Relaxed point defects in Pd3Ge2 (Pnma)

Each is one defect in a periodic cell, named by the atoms that it adds and removes. Nearby atoms may have rearranged, and its site needn't be the most stable one. Unless it was free, the lattice is the bulk crystal's, which may come from another functional.

One interstitial H atom (Ge32HPd48), relaxed in r2SCAN with the lattice free:
81
Lattice="0.0001 7.5949 6.7111 0 -15.1899 0 12.4581 -7.5949 -13.4218" pbc="T T T"
Pd 11.327 -19.42 -10.871
Ge 12.363 -17.086 -10.893
Pd 11.327 -14.752 -10.871
Pd 11.307 -11.825 -10.874
Ge 12.311 -9.491 -10.888
Pd 11.307 -7.158 -10.874
Ge 9.309 -19.218 -9.216
Ge 9.309 -14.954 -9.216
Ge 9.268 -11.585 -9.223
Ge 9.268 -7.397 -9.223
Pd 9.795 -17.086 -7.78
Pd 9.788 -9.491 -7.758
Pd 11.364 -14.754 -7.572
Pd 11.362 -11.823 -7.601
Ge 12.384 -9.491 -7.572
Pd 11.362 -7.159 -7.601
Pd 11.364 -4.228 -7.572
Ge 12.387 -1.896 -7.555
Pd 7.384 -18.554 -7.525
Pd 7.384 -15.618 -7.525
Pd 7.383 -10.96 -7.497
Pd 7.383 -8.022 -7.497
Pd 8.944 -13.293 -7.313
Pd 8.944 -5.689 -7.313
Ge 6.096 -17.086 -5.888
Ge 9.415 -15.398 -5.872
Ge 9.46 -11.231 -5.889
Ge 6.043 -9.491 -5.926
Ge 9.46 -7.751 -5.889
Ge 9.415 -3.584 -5.872
Pd 8.9 -13.289 -4.414
Pd 8.9 -5.693 -4.414
Ge 6.286 -13.311 -4.207
Pd 7.292 -10.981 -4.241
Pd 7.292 -8.001 -4.241
Ge 6.286 -5.671 -4.207
Pd 7.336 -3.362 -4.227
Pd 7.336 -0.43 -4.227
Pd 9.816 -9.491 -3.988
Pd 9.748 -1.896 -3.958
H 8.082 -9.491 -3.782
Pd 2.714 -13.293 -2.748
Pd 2.714 -5.689 -2.748
Pd 5.128 -14.759 -2.464
Pd 5.114 -11.824 -2.479
Pd 5.114 -7.158 -2.479
Pd 5.128 -4.223 -2.464
Ge 6.163 -1.896 -2.494
Ge 6.072 -9.491 -2.428
Pd 3.523 -9.491 -2.282
Pd 3.56 -1.896 -2.287
Ge 3.037 -11.596 -0.841
Ge 3.037 -7.386 -0.841
Ge 6.378 -5.695 -0.818
Ge 3.041 -4.001 -0.833
Ge 3.041 0.209 -0.833
Ge 6.378 1.902 -0.818
Pd 3.523 -9.491 0.608
Pd 3.504 -1.896 0.604
Pd 5.087 -7.165 0.793
Pd 5.075 -4.231 0.803
Pd 5.075 0.438 0.803
Pd 5.087 3.373 0.793
Ge 0.085 -13.286 0.852
Pd 1.113 -10.96 0.86
Pd 1.113 -8.023 0.86
Ge 0.085 -5.696 0.852
Pd 1.105 -3.368 0.881
Pd 1.105 -0.425 0.881
Pd 2.679 -5.699 1.068
Pd 2.679 1.907 1.068
Ge 3.196 -7.801 2.519
Ge 3.181 -3.593 2.516
Ge 3.181 -0.199 2.516
Ge 3.196 4.008 2.519
Pd 1.155 -8.026 4.171
Ge 0.15 -5.698 4.173
Pd 1.141 -3.369 4.151
Pd 1.141 -0.424 4.151
Ge 0.15 1.906 4.173
Pd 1.155 4.233 4.171
